Relaxed point defects in CdTe (F-43m)

Each is one defect in a periodic cell, named by the atoms that it adds and removes. Nearby atoms may have rearranged, and its site needn't be the most stable one. Unless it was free, the lattice is the bulk crystal's, which may come from another functional.

One interstitial H atom (Cd4HTe4, net moment 0.6 μB), relaxed in r2SCAN with the lattice free:
9
Lattice="0.109 -0.1088 -6.7047 6.7047 -0.1087 -0.1088 0.1091 -6.7047 -0.109" pbc="T T T"
Cd 6.764 -6.73 -6.853
Cd 3.538 -3.505 -6.783
Te 1.762 -5.01 -5.133
Te 5.043 -1.729 -5.133
Cd 3.538 -6.661 -3.628
Cd 6.694 -3.505 -3.628
Te 2.036 -2.003 -2.125
Te 5.043 -5.01 -1.851
H 0.911 -0.878 -1
